Relaxed crystal structures

TlGaCl4 (Pnma), relaxed in r2SCAN:
{"group": "Pnma", "cell": {"a": 10.695, "b": 7.083, "c": 9.491}, "sites": [["Tl", "4c", 0.1966, 0.25, 0.2157], ["Ga", "4c", 0.0634, 0.25, 0.6856], ["Cl", "4c", 0.2347, 0.25, 0.5606], ["Cl", "4c", 0.395, 0.25, 0.943], ["Cl", "8d", 0.0651, 0.0009, 0.8222]]}
